Relaxed structures from a DFT study of an adlayer of atomic H on Al/Co-terminated CoAl(110)

They can include metastable forms and reference structures, such as a clean host or a free molecule. Learned potentials proposed many of the starting structures, and made any amorphous part.

A slab (Al32Co32H18), relaxed in rev-vdW-DF2 with the first 32 atoms held:
82
Lattice="9.8332 0 0 -3.2777 9.2708 0 0 0 22.5" pbc="T T F"
Al 0 0 6
Co 2.458 0 6
Al 4.917 0 6
Co 7.375 0 6
Co -0.819 2.318 6
Al 1.639 2.318 6
Co 4.097 2.318 6
Al 6.555 2.318 6
Al -1.639 4.635 6
Co 0.819 4.635 6
Al 3.278 4.635 6
Co 5.736 4.635 6
Co -2.458 6.953 6
Al 0 6.953 6
Co 2.458 6.953 6
Al 4.917 6.953 6
Co 0.819 1.159 8.007
Al 3.278 1.159 8.007
Co 5.736 1.159 8.007
Al 8.194 1.159 8.007
Al 0 3.477 8.007
Co 2.458 3.477 8.007
Al 4.917 3.477 8.007
Co 7.375 3.477 8.007
Co -0.819 5.794 8.007
Al 1.639 5.794 8.007
Co 4.097 5.794 8.007
Al 6.555 5.794 8.007
Al -1.639 8.112 8.007
Co 0.819 8.112 8.007
Al 3.278 8.112 8.007
Co 5.736 8.112 8.007
Al -0.003 0.013 9.99
Co 2.459 0.004 10.046
Co -0.813 2.324 10.034
Al 1.638 2.321 10.002
Co 4.09 2.311 10.039
Al 6.555 2.316 9.979
Al -1.642 4.649 9.99
Co 0.82 4.64 10.046
Al 3.278 4.624 9.995
Co 5.736 4.632 10.028
Co 2.451 6.946 10.039
Co -2.452 6.96 10.034
Al -0.001 6.956 10.002
Al 4.916 6.951 9.979
Al 1.639 9.259 9.995
Co 4.097 9.268 10.028
Co 7.362 3.47 11.95
Co 5.724 8.105 11.95
Al 3.308 1.153 12.032
Co 5.758 1.158 11.952
Al 8.176 1.163 12.05
Al -0.05 3.504 12.01
Al 1.669 5.788 12.032
Co 4.119 5.793 11.952
Al 6.537 5.799 12.05
Al -1.689 8.139 12.01
Co 0.792 1.155 12.072
Co 2.473 3.49 12.076
Al 4.933 3.468 12.056
Co -0.847 5.791 12.072
Co 0.835 8.126 12.076
Al 3.295 8.104 12.056
H 1.462 2.444 12.848
H -0.176 7.078 12.848
H 8.141 2.947 13.148
H 6.502 7.582 13.148
H 1.471 0.406 13.215
H 6.559 0.703 13.165
H -0.17 1.344 13.241
H 5.027 1.727 13.153
H 3.382 3.099 13.234
H 6.542 3.888 13.163
H 1.958 4.337 13.236
H -0.168 5.041 13.215
H 4.92 5.338 13.165
H -1.809 5.98 13.241
H 3.388 6.363 13.153
H 1.744 7.735 13.234
H 4.903 8.523 13.163
H 0.319 8.972 13.236

A slab (Al32Co32H18), relaxed in rev-vdW-DF2 with the first 32 atoms held:
82
Lattice="9.8332 0 0 -3.2777 9.2708 0 0 0 22.5" pbc="T T F"
Al 0 0 6
Co 2.458 0 6
Al 4.917 0 6
Co 7.375 0 6
Co -0.819 2.318 6
Al 1.639 2.318 6
Co 4.097 2.318 6
Al 6.555 2.318 6
Al -1.639 4.635 6
Co 0.819 4.635 6
Al 3.278 4.635 6
Co 5.736 4.635 6
Co -2.458 6.953 6
Al 0 6.953 6
Co 2.458 6.953 6
Al 4.917 6.953 6
Co 0.819 1.159 8.007
Al 3.278 1.159 8.007
Co 5.736 1.159 8.007
Al 8.194 1.159 8.007
Al 0 3.477 8.007
Co 2.458 3.477 8.007
Al 4.917 3.477 8.007
Co 7.375 3.477 8.007
Co -0.819 5.794 8.007
Al 1.639 5.794 8.007
Co 4.097 5.794 8.007
Al 6.555 5.794 8.007
Al -1.639 8.112 8.007
Co 0.819 8.112 8.007
Al 3.278 8.112 8.007
Co 5.736 8.112 8.007
Co 7.372 0.01 10.036
Al 9.826 0.016 9.991
Co -0.813 2.33 10.048
Al 1.645 2.314 10
Co 4.1 2.313 10.043
Al 6.564 2.332 10.001
Al -1.641 4.642 9.988
Co 0.83 4.623 10.031
Al 3.278 4.624 9.995
Co 5.735 4.637 10.034
Al -0.002 6.947 9.993
Co 2.443 6.944 10.039
Co -2.458 6.959 10.019
Al 4.903 6.964 9.975
Co -0.823 9.27 10.044
Al 1.637 9.254 9.996
Co 4.093 5.811 11.948
Al 3.326 1.13 12.015
Co 5.755 1.149 11.952
Al -0.006 3.491 12.014
Co -0.821 5.787 12.028
Al 1.655 5.779 12.045
Al 6.489 5.856 11.994
Al -1.707 8.13 12.004
Co 5.711 8.119 11.959
Co 0.804 1.147 12.071
Al 8.18 1.172 12.07
Co 2.486 3.482 12.078
Al 4.924 3.48 12.061
Co 7.36 3.519 12.062
Co 0.79 8.095 12.068
Al 3.27 8.109 12.062
H 1.799 2.205 12.845
H 7.867 5.029 12.893
H -0.443 7.101 12.9
H 4.954 1.655 13.141
H 4.929 5.373 13.144
H 6.489 7.512 13.139
H 1.346 0.314 13.226
H 6.52 0.655 13.174
H -0.095 1.511 13.239
H 8.121 2.885 13.216
H 3.444 3.273 13.247
H 6.392 3.634 13.243
H 1.827 4.217 13.235
H -0.069 5.209 13.217
H 3.359 6.344 13.164
H 1.665 7.637 13.23
H 4.927 8.582 13.178
H 0.303 8.966 13.229

A slab (Al32Co32H18), relaxed in rev-vdW-DF2 with the first 32 atoms held:
82
Lattice="9.8332 0 0 -3.2777 9.2708 0 0 0 22.5" pbc="T T F"
Al 0 0 6
Co 2.458 0 6
Al 4.917 0 6
Co 7.375 0 6
Co -0.819 2.318 6
Al 1.639 2.318 6
Co 4.097 2.318 6
Al 6.555 2.318 6
Al -1.639 4.635 6
Co 0.819 4.635 6
Al 3.278 4.635 6
Co 5.736 4.635 6
Co -2.458 6.953 6
Al 0 6.953 6
Co 2.458 6.953 6
Al 4.917 6.953 6
Co 0.819 1.159 8.007
Al 3.278 1.159 8.007
Co 5.736 1.159 8.007
Al 8.194 1.159 8.007
Al 0 3.477 8.007
Co 2.458 3.477 8.007
Al 4.917 3.477 8.007
Co 7.375 3.477 8.007
Co -0.819 5.794 8.007
Al 1.639 5.794 8.007
Co 4.097 5.794 8.007
Al 6.555 5.794 8.007
Al -1.639 8.112 8.007
Co 0.819 8.112 8.007
Al 3.278 8.112 8.007
Co 5.736 8.112 8.007
Co 2.445 0.005 10.024
Al 4.908 0 9.994
Al 1.631 2.323 9.98
Co 4.098 2.31 10.041
Al 6.547 2.3 10
Co 9.004 2.314 10.035
Al -1.619 4.638 9.991
Co 0.828 4.646 10.034
Al 3.297 4.634 9.992
Co 5.744 4.631 10.041
Al 4.932 6.943 9.994
Co -2.447 6.957 10.045
Al 0.005 6.96 9.993
Co 2.466 6.955 10.03
Co 4.095 9.258 10.048
Al 6.546 9.267 9.997
Co 7.375 3.472 11.947
Co 0.805 1.181 11.958
Al 3.238 1.176 12.039
Co 2.454 3.472 11.952
Al 6.633 5.75 12.006
Al 1.705 5.759 12.006
Al -1.639 8.138 12.042
Co 0.799 8.126 12.035
Al 3.307 8.072 11.989
Co 5.734 1.133 12.071
Al 8.196 1.161 12.069
Al 0.008 3.468 12.055
Al 4.928 3.454 12.067
Co -0.774 5.79 12.062
Co 4.117 5.768 12.082
Co 5.761 8.112 12.072
H 5.198 6.76 12.845
H 0.436 6.787 12.89
H 1.927 8.916 12.903
H 6.639 4.057 13.15
H 1.616 0.73 13.16
H 6.689 0.993 13.246
H 0.075 1.742 13.172
H 5.022 1.831 13.227
H 3.108 2.829 13.163
H 8.116 2.925 13.156
H 1.715 4.042 13.154
H -0.329 4.925 13.239
H -1.684 6.243 13.204
H 3.201 6.29 13.204
H 6.728 7.985 13.246
H 0.006 8.657 13.224
H 5.014 8.775 13.219
H 4.553 4.895 13.259

A slab (Al32Co32H18), relaxed in rev-vdW-DF2 with the first 32 atoms held:
82
Lattice="9.8332 0 0 -3.2777 9.2708 0 0 0 22.5" pbc="T T F"
Al 0 0 6
Co 2.458 0 6
Al 4.917 0 6
Co 7.375 0 6
Co -0.819 2.318 6
Al 1.639 2.318 6
Co 4.097 2.318 6
Al 6.555 2.318 6
Al -1.639 4.635 6
Co 0.819 4.635 6
Al 3.278 4.635 6
Co 5.736 4.635 6
Co -2.458 6.953 6
Al 0 6.953 6
Co 2.458 6.953 6
Al 4.917 6.953 6
Co 0.819 1.159 8.007
Al 3.278 1.159 8.007
Co 5.736 1.159 8.007
Al 8.194 1.159 8.007
Al 0 3.477 8.007
Co 2.458 3.477 8.007
Al 4.917 3.477 8.007
Co 7.375 3.477 8.007
Co -0.819 5.794 8.007
Al 1.639 5.794 8.007
Co 4.097 5.794 8.007
Al 6.555 5.794 8.007
Al -1.639 8.112 8.007
Co 0.819 8.112 8.007
Al 3.278 8.112 8.007
Co 5.736 8.112 8.007
Al 0.013 0.014 9.994
Co 2.474 0.005 10.031
Al 1.633 2.322 9.982
Co 4.098 2.301 10.031
Al 6.558 2.303 9.99
Co 9.007 2.327 10.023
Co 0.808 4.639 10.023
Al 3.269 4.619 9.994
Co 5.726 4.628 10.04
Al 8.184 4.643 9.979
Al 4.933 6.942 10.011
Co -2.455 6.965 10.04
Al 0.015 6.956 9.99
Al 1.661 9.255 9.997
Co 2.471 6.938 10.054
Co 4.115 9.264 10.054
Al 3.325 1.125 11.99
Co 0.838 1.2 12.034
Al 8.209 1.184 12.047
Co 2.426 3.445 12.034
Al 4.965 3.424 12.007
Al -0.033 3.5 12.043
Co 7.374 3.49 11.952
Co -0.832 5.79 11.952
Al 1.62 5.772 12.047
Al -1.573 8.084 12.007
Al 3.365 8.05 12.023
Co 5.768 1.15 12.084
Co 4.095 5.731 12.051
Al 6.562 5.79 12.07
Co 0.839 8.085 12.084
Co 5.795 8.135 12.051
H 2.062 2.018 12.932
H 3.533 4.247 12.88
H 1.919 9.073 12.856
H -2.827 9.159 12.88
H 0.036 1.738 13.218
H 4.977 1.847 13.205
H 8.184 3.061 13.163
H 1.651 4.021 13.218
H 6.614 4.018 13.159
H -0.158 5.17 13.163
H 5.018 5.497 13.238
H -1.583 6.332 13.159
H 3.378 6.438 13.203
H 6.323 7.342 13.237
H -0.082 8.598 13.206
H 4.889 8.576 13.203
H 6.735 1.032 13.258
H 1.273 7.212 13.259

A slab (Al32Co32H20), relaxed in rev-vdW-DF2 with the first 32 atoms held:
84
Lattice="9.8332 0 0 -3.2777 9.2708 0 0 0 22.5" pbc="T T F"
Al 0 0 6
Co 2.458 0 6
Al 4.917 0 6
Co 7.375 0 6
Co -0.819 2.318 6
Al 1.639 2.318 6
Co 4.097 2.318 6
Al 6.555 2.318 6
Al -1.639 4.635 6
Co 0.819 4.635 6
Al 3.278 4.635 6
Co 5.736 4.635 6
Co -2.458 6.953 6
Al 0 6.953 6
Co 2.458 6.953 6
Al 4.917 6.953 6
Co 0.819 1.159 8.007
Al 3.278 1.159 8.007
Co 5.736 1.159 8.007
Al 8.194 1.159 8.007
Al 0 3.477 8.007
Co 2.458 3.477 8.007
Al 4.917 3.477 8.007
Co 7.375 3.477 8.007
Co -0.819 5.794 8.007
Al 1.639 5.794 8.007
Co 4.097 5.794 8.007
Al 6.555 5.794 8.007
Al -1.639 8.112 8.007
Co 0.819 8.112 8.007
Al 3.278 8.112 8.007
Co 5.736 8.112 8.007
Al 0.012 0.01 9.972
Co -0.819 2.322 10.022
Al 1.645 2.325 10.011
Al 6.547 2.303 9.98
Co 0.825 4.64 10.032
Al 3.278 4.622 9.995
Co 5.725 4.627 10.03
Al 8.185 4.641 9.965
Co 2.466 6.942 10.034
Al 4.925 6.944 9.966
Co -2.455 6.962 10.017
Al -0.001 6.97 9.984
Al 1.635 9.267 10.008
Co 4.096 9.265 10.019
Co 2.48 0.037 10.097
Co 4.071 2.286 10.105
Co 7.372 3.486 11.935
Co -0.858 5.795 11.934
Co 5.75 8.111 11.914
Co 0.757 1.153 12.008
Co 5.791 1.151 12.039
Al 8.194 1.155 12.035
Al 4.969 3.439 12.005
Al -0.068 3.523 11.998
Al 1.605 5.803 12.029
Co 4.158 5.822 12.023
Al 6.577 5.794 12.036
Co 0.821 8.048 12.038
Al -1.652 8.109 12.042
Al 3.335 8.086 11.996
Co 2.448 3.544 12.141
Al 3.277 1.136 12.478
H 1.423 2.416 12.748
H 3.534 4.583 12.805
H 1.814 9.131 12.786
H 8.203 3.059 13.14
H 6.585 3.986 13.141
H -0.174 5.186 13.139
H 6.547 7.667 13.133
H 4.948 8.58 13.118
H 1.422 0.471 13.179
H 6.719 0.934 13.229
H -0.152 1.376 13.208
H 5.148 1.887 13.196
H 5.085 5.615 13.212
H -1.637 6.27 13.152
H 3.478 6.552 13.174
H 1.339 7.242 13.228
H -0.081 8.384 13.201
H 3.121 2.939 13.344
H 1.717 4.237 13.289
H 3.272 1.113 14.11

A slab (Al32Co32H20), relaxed in rev-vdW-DF2 with the first 32 atoms held:
84
Lattice="9.8332 0 0 -3.2777 9.2708 0 0 0 22.5" pbc="T T F"
Al 0 0 6
Co 2.458 0 6
Al 4.917 0 6
Co 7.375 0 6
Co -0.819 2.318 6
Al 1.639 2.318 6
Co 4.097 2.318 6
Al 6.555 2.318 6
Al -1.639 4.635 6
Co 0.819 4.635 6
Al 3.278 4.635 6
Co 5.736 4.635 6
Co -2.458 6.953 6
Al 0 6.953 6
Co 2.458 6.953 6
Al 4.917 6.953 6
Co 0.819 1.159 8.007
Al 3.278 1.159 8.007
Co 5.736 1.159 8.007
Al 8.194 1.159 8.007
Al 0 3.477 8.007
Co 2.458 3.477 8.007
Al 4.917 3.477 8.007
Co 7.375 3.477 8.007
Co -0.819 5.794 8.007
Al 1.639 5.794 8.007
Co 4.097 5.794 8.007
Al 6.555 5.794 8.007
Al -1.639 8.112 8.007
Co 0.819 8.112 8.007
Al 3.278 8.112 8.007
Co 5.736 8.112 8.007
Al -0.001 0.001 9.996
Al 4.915 -0.001 9.991
Co -0.815 2.314 10.036
Al 1.637 2.309 9.998
Co 4.089 2.315 10.03
Al 6.549 2.322 9.98
Al -1.639 4.637 9.991
Al 3.283 4.632 9.998
Co 5.736 4.644 10.03
Co -2.455 6.956 10.043
Al -0.005 6.957 9.987
Al 4.924 6.957 9.998
Co -0.821 9.267 10.043
Co 4.102 9.268 10.036
Co 0.811 4.624 10.055
Co 2.466 6.965 10.055
H 1.557 5.852 10.726
Co 5.729 1.179 11.953
Al 8.158 1.185 12.029
Co 2.453 3.475 11.972
Co 7.353 3.477 11.953
Co -0.82 5.746 12.035
Co 4.097 5.8 11.972
Al -1.588 8.076 11.995
Co 0.865 8.129 12.035
Co 0.835 1.158 12.063
Al 3.295 1.159 12.063
Al -0.002 3.46 12.053
Al 4.907 3.484 12.05
Al 6.562 5.778 12.063
Al 3.292 8.119 12.053
Co 5.742 8.097 12.063
H 0.293 6.746 12.647
H -3.053 9.112 12.839
Al 1.827 5.661 12.992
H 3.306 3.023 13.149
H 4.807 5.146 13.149
H 6.549 0.737 13.153
H 1.788 0.998 13.24
H 4.971 1.692 13.168
H 0.119 1.854 13.214
H 8.043 2.851 13.153
H 1.657 3.789 13.227
H 6.618 4.02 13.168
H -0.348 4.918 13.23
H -1.642 6.301 13.195
H 3.535 6.446 13.227
H 6.211 7.253 13.24
H 1.803 7.959 13.23
H 4.847 8.541 13.214
H 0.068 8.718 13.195
H 1.641 5.793 14.575

A slab (Al32Co32H20), relaxed in rev-vdW-DF2 with the first 32 atoms held:
84
Lattice="9.8332 0 0 -3.2777 9.2708 0 0 0 22.5" pbc="T T F"
Al 0 0 6
Co 2.458 0 6
Al 4.917 0 6
Co 7.375 0 6
Co -0.819 2.318 6
Al 1.639 2.318 6
Co 4.097 2.318 6
Al 6.555 2.318 6
Al -1.639 4.635 6
Co 0.819 4.635 6
Al 3.278 4.635 6
Co 5.736 4.635 6
Co -2.458 6.953 6
Al 0 6.953 6
Co 2.458 6.953 6
Al 4.917 6.953 6
Co 0.819 1.159 8.007
Al 3.278 1.159 8.007
Co 5.736 1.159 8.007
Al 8.194 1.159 8.007
Al 0 3.477 8.007
Co 2.458 3.477 8.007
Al 4.917 3.477 8.007
Co 7.375 3.477 8.007
Co -0.819 5.794 8.007
Al 1.639 5.794 8.007
Co 4.097 5.794 8.007
Al 6.555 5.794 8.007
Al -1.639 8.112 8.007
Co 0.819 8.112 8.007
Al 3.278 8.112 8.007
Co 5.736 8.112 8.007
Al 0.009 0.001 9.978
Al 4.911 0.004 10.008
Co -0.818 2.319 10.021
Al 1.642 2.315 10.008
Al 6.543 2.313 9.978
Co 0.819 4.633 10.021
Al 3.28 4.627 9.978
Co 5.729 4.636 10.035
Al 8.192 4.637 9.973
Al 4.924 6.948 9.981
Co -2.461 6.959 10.035
Al 0.001 6.966 9.978
Co 2.468 6.953 10.028
Co 4.1 9.262 10.028
Co 2.475 0.026 10.087
Co 4.079 2.293 10.087
Co 7.383 3.494 11.938
Co -0.833 5.782 11.938
Co 0.789 1.164 12.018
Co 5.783 1.169 12.038
Al 8.17 1.197 11.985
Co 2.443 3.504 12.018
Al 4.944 3.461 12.019
Al 1.595 5.805 11.985
Co 4.116 5.801 12.022
Al -1.615 8.091 12.019
Co 0.826 8.064 12.038
Al 3.313 8.087 12.007
Co 5.735 8.092 12.022
Al -0.014 3.487 12.055
Al 6.573 5.782 12.062
Al 3.26 1.172 12.513
H 9.669 0.096 12.769
H 3.135 4.757 12.769
H 1.795 9.16 12.79
H 8.169 3.011 13.146
H -0.115 5.202 13.146
H 1.547 0.718 13.239
H 6.725 0.92 13.213
H 0.223 1.916 13.21
H 5.165 1.92 13.201
H 3.116 2.937 13.24
H 1.545 3.787 13.21
H 6.653 4.041 13.154
H 4.973 5.364 13.202
H -1.591 6.287 13.154
H 3.513 6.556 13.196
H 1.375 7.259 13.213
H 6.434 7.429 13.202
H -0.088 8.396 13.201
H 4.823 8.407 13.196
H 3.329 1.123 14.152

A slab (Al32Co32H20), relaxed in rev-vdW-DF2 with the first 32 atoms held:
84
Lattice="9.8332 0 0 -3.2777 9.2708 0 0 0 22.5" pbc="T T F"
Al 0 0 6
Co 2.458 0 6
Al 4.917 0 6
Co 7.375 0 6
Co -0.819 2.318 6
Al 1.639 2.318 6
Co 4.097 2.318 6
Al 6.555 2.318 6
Al -1.639 4.635 6
Co 0.819 4.635 6
Al 3.278 4.635 6
Co 5.736 4.635 6
Co -2.458 6.953 6
Al 0 6.953 6
Co 2.458 6.953 6
Al 4.917 6.953 6
Co 0.819 1.159 8.007
Al 3.278 1.159 8.007
Co 5.736 1.159 8.007
Al 8.194 1.159 8.007
Al 0 3.477 8.007
Co 2.458 3.477 8.007
Al 4.917 3.477 8.007
Co 7.375 3.477 8.007
Co -0.819 5.794 8.007
Al 1.639 5.794 8.007
Co 4.097 5.794 8.007
Al 6.555 5.794 8.007
Al -1.639 8.112 8.007
Co 0.819 8.112 8.007
Al 3.278 8.112 8.007
Co 5.736 8.112 8.007
Al 1.627 2.329 9.962
Co 4.103 2.318 10.021
Al 6.55 2.311 9.973
Co 9.004 2.306 10.018
Al -1.62 4.63 9.962
Co 5.738 4.634 10.018
Al 3.278 4.653 10.008
Co -2.448 6.96 10.033
Al 0.016 6.956 10.008
Al 4.917 6.952 9.992
Co -0.823 9.265 10.032
Al 1.634 9.266 9.995
Al 6.543 9.262 9.986
Co 0.838 4.667 10.07
Co 2.446 6.943 10.098
Co 4.086 9.26 10.051
Co 0.792 1.179 11.933
Co 2.448 3.45 11.929
Co 7.384 3.46 11.916
Al 3.203 1.209 11.986
Co 5.747 1.212 12.027
Al 0.002 3.462 12.025
Al 4.913 3.485 12.04
Al 6.616 5.737 11.979
Co -0.837 5.751 11.991
Co 4.146 5.783 12.049
Al -1.654 8.141 12.032
Al 3.281 8.105 12.032
Al 8.198 1.166 12.059
Co 5.766 8.121 12.062
Co 0.803 8.177 12.135
Al 1.694 5.718 12.55
H 0.005 6.889 12.717
H 4.719 0.266 12.803
H 5.233 6.755 12.816
H 1.604 0.75 13.138
H 3.162 2.829 13.128
H 8.103 2.909 13.139
H 6.673 4.076 13.113
H 6.608 0.763 13.194
H 0.06 1.718 13.153
H 5.279 2.047 13.211
H 1.675 3.826 13.167
H 4.546 4.895 13.23
H -0.274 5.001 13.178
H -1.735 6.122 13.167
H 6.743 7.982 13.234
H 5.02 8.767 13.22
H 3.405 6.302 13.25
H 1.701 7.709 13.271
H -0.08 8.598 13.311
H 1.588 5.743 14.176

A slab (Al32Co32H21), relaxed in rev-vdW-DF2 with the first 32 atoms held:
85
Lattice="9.8332 0 0 -3.2777 9.2708 0 0 0 22.5" pbc="T T F"
Al 0 0 6
Co 2.458 0 6
Al 4.917 0 6
Co 7.375 0 6
Co -0.819 2.318 6
Al 1.639 2.318 6
Co 4.097 2.318 6
Al 6.555 2.318 6
Al -1.639 4.635 6
Co 0.819 4.635 6
Al 3.278 4.635 6
Co 5.736 4.635 6
Co -2.458 6.953 6
Al 0 6.953 6
Co 2.458 6.953 6
Al 4.917 6.953 6
Co 0.819 1.159 8.007
Al 3.278 1.159 8.007
Co 5.736 1.159 8.007
Al 8.194 1.159 8.007
Al 0 3.477 8.007
Co 2.458 3.477 8.007
Al 4.917 3.477 8.007
Co 7.375 3.477 8.007
Co -0.819 5.794 8.007
Al 1.639 5.794 8.007
Co 4.097 5.794 8.007
Al 6.555 5.794 8.007
Al -1.639 8.112 8.007
Co 0.819 8.112 8.007
Al 3.278 8.112 8.007
Co 5.736 8.112 8.007
Al 4.912 0.01 10.007
Co 7.379 0.009 10.021
Co -0.758 2.286 9.974
Al 1.661 2.326 10.017
Al 6.521 2.315 9.993
Co 0.805 4.626 10.043
Al 3.271 4.627 9.996
Al 8.173 4.656 9.978
Al 4.915 6.946 9.964
Al -0.009 6.972 9.977
Co 2.453 6.952 10.017
Co 7.37 6.959 10.022
Al -3.261 9.26 9.972
Co 2.482 0.037 10.097
Co 4.072 2.298 10.119
Co 5.716 4.629 10.054
H 8.221 2.743 11.158
Co -0.86 5.812 11.941
Co 5.742 8.088 11.923
Co 0.758 1.143 11.996
Al 1.577 5.828 11.987
Co 4.101 5.852 12.019
Al -1.652 8.113 12.041
Co 0.819 8.065 12.03
Al 3.309 8.093 11.97
Al 8.194 1.058 12.094
Co 5.805 1.168 12.057
Al -0.03 3.548 12.095
Al 4.92 3.472 12.067
Co 2.435 3.554 12.148
Co 7.316 3.564 12.088
Al 6.544 5.821 12.066
Al 3.293 1.131 12.497
H 1.603 2.281 12.719
H 3.147 4.866 12.817
H 1.834 9.132 12.782
H 6.485 7.568 13.144
H 4.993 8.618 13.137
H 1.341 0.402 13.18
H -0.154 1.541 13.161
H 5.141 1.861 13.219
H -0.138 5.276 13.158
H 4.961 5.475 13.203
H -1.601 6.335 13.16
H 3.573 6.664 13.191
H 1.352 7.258 13.212
H -0.067 8.408 13.2
H 6.73 0.984 13.262
H 3.295 3.062 13.294
H 8.249 3.196 13.254
H 1.584 4.021 13.33
H 6.487 4.053 13.274
H 3.258 1.114 14.12

A slab (Al32Co32H21), relaxed in rev-vdW-DF2 with the first 32 atoms held:
85
Lattice="9.8332 0 0 -3.2777 9.2708 0 0 0 22.5" pbc="T T F"
Al 0 0 6
Co 2.458 0 6
Al 4.917 0 6
Co 7.375 0 6
Co -0.819 2.318 6
Al 1.639 2.318 6
Co 4.097 2.318 6
Al 6.555 2.318 6
Al -1.639 4.635 6
Co 0.819 4.635 6
Al 3.278 4.635 6
Co 5.736 4.635 6
Co -2.458 6.953 6
Al 0 6.953 6
Co 2.458 6.953 6
Al 4.917 6.953 6
Co 0.819 1.159 8.007
Al 3.278 1.159 8.007
Co 5.736 1.159 8.007
Al 8.194 1.159 8.007
Al 0 3.477 8.007
Co 2.458 3.477 8.007
Al 4.917 3.477 8.007
Co 7.375 3.477 8.007
Co -0.819 5.794 8.007
Al 1.639 5.794 8.007
Co 4.097 5.794 8.007
Al 6.555 5.794 8.007
Al -1.639 8.112 8.007
Co 0.819 8.112 8.007
Al 3.278 8.112 8.007
Co 5.736 8.112 8.007
Al 0.009 0.013 9.963
Al 1.639 2.333 10.02
Al 6.553 2.303 9.969
Al -1.632 4.628 9.984
Al 3.275 4.627 9.985
Co 5.726 4.634 10.016
Co 2.465 6.944 10.031
Al 4.926 6.947 9.961
Co -2.459 6.958 10.008
Al -0.001 6.962 9.976
Al 1.632 9.268 9.999
Co 4.094 9.264 10.015
Co 2.482 0.033 10.079
Co -0.806 2.34 10.055
Co 4.075 2.286 10.085
Co 0.813 4.621 10.063
Co 7.345 3.472 11.913
Co -0.855 5.808 11.92
Co 5.748 8.114 11.904
Co 0.77 1.132 11.971
Co 5.78 1.143 12.017
Al 8.197 1.161 12.026
Al 4.963 3.438 11.993
Al 1.596 5.798 12.019
Co 4.16 5.838 12.008
Al 6.583 5.789 12.035
Al -1.654 8.111 12.03
Co 0.818 8.057 12.019
Al 3.331 8.092 11.996
Co 2.499 3.553 12.091
Al 3.272 1.135 12.499
H 1.561 2.352 12.632
Al -0.108 3.529 12.562
H 3.527 4.617 12.796
H 1.778 9.151 12.772
H 6.592 4.013 13.122
H -1.663 6.23 13.141
H 6.542 7.667 13.121
H 4.973 8.609 13.113
H 1.397 0.456 13.167
H 6.691 0.872 13.206
H -0.107 1.426 13.173
H 5.168 1.885 13.183
H 7.975 2.925 13.163
H 1.756 4.199 13.248
H -0.124 5.386 13.164
H 5.084 5.626 13.197
H 3.486 6.563 13.167
H 1.377 7.275 13.204
H -0.084 8.365 13.188
H 3.165 2.973 13.314
H 3.278 1.11 14.123
H -0.03 3.451 14.184

A slab (Al32Co32H21), relaxed in rev-vdW-DF2 with the first 32 atoms held:
85
Lattice="9.8332 0 0 -3.2777 9.2708 0 0 0 22.5" pbc="T T F"
Al 0 0 6
Co 2.458 0 6
Al 4.917 0 6
Co 7.375 0 6
Co -0.819 2.318 6
Al 1.639 2.318 6
Co 4.097 2.318 6
Al 6.555 2.318 6
Al -1.639 4.635 6
Co 0.819 4.635 6
Al 3.278 4.635 6
Co 5.736 4.635 6
Co -2.458 6.953 6
Al 0 6.953 6
Co 2.458 6.953 6
Al 4.917 6.953 6
Co 0.819 1.159 8.007
Al 3.278 1.159 8.007
Co 5.736 1.159 8.007
Al 8.194 1.159 8.007
Al 0 3.477 8.007
Co 2.458 3.477 8.007
Al 4.917 3.477 8.007
Co 7.375 3.477 8.007
Co -0.819 5.794 8.007
Al 1.639 5.794 8.007
Co 4.097 5.794 8.007
Al 6.555 5.794 8.007
Al -1.639 8.112 8.007
Co 0.819 8.112 8.007
Al 3.278 8.112 8.007
Co 5.736 8.112 8.007
Al 0.015 0 9.997
Al 4.922 0.009 10.014
Al 1.635 2.305 10.011
Al 6.55 2.296 9.989
Co 9.012 2.311 10.044
Al -1.626 4.641 9.97
Co 0.818 4.633 10.026
Al 3.257 4.618 9.977
Co 5.685 4.66 9.96
Co -2.459 6.954 10.041
Al 0.013 6.965 9.981
Co 2.465 6.957 10.022
Al 4.926 6.962 9.973
Co 4.112 9.267 10.039
Co 2.485 0.032 10.096
Co 4.075 2.29 10.102
H 6.328 4.139 11.236
Co -0.823 5.8 11.944
Co 4.114 5.772 11.906
Al 8.191 1.167 12.04
Al -0.033 3.524 12.011
Co 2.421 3.529 12.024
Al 1.65 5.797 12.039
Co 5.729 8.049 12.041
Al -1.572 8.08 11.996
Co 0.86 8.062 12.041
Al 3.323 8.063 12
Co 0.77 1.122 12.139
Co 5.806 1.2 12.058
Al 4.827 3.443 12.105
Co 7.442 3.493 12.063
Al 6.591 5.825 12.123
Al 3.292 1.135 12.477
H 1.472 2.463 12.762
H -3.139 9.045 12.816
H 1.832 9.164 12.786
H 4.861 5.13 13.085
H -0.115 5.198 13.147
H 3.405 6.361 13.118
H 6.738 0.959 13.24
H 5.2 1.934 13.235
H 8.286 3.042 13.235
H 3.258 3.123 13.217
H 1.898 4.311 13.219
H -1.539 6.385 13.16
H 1.39 7.271 13.232
H -0.047 8.41 13.201
H 4.804 8.462 13.182
H 1.559 0.685 13.345
H -0.114 1.57 13.291
H 6.757 4.154 13.262
H 6.23 7.278 13.261
H 3.326 1.173 14.11
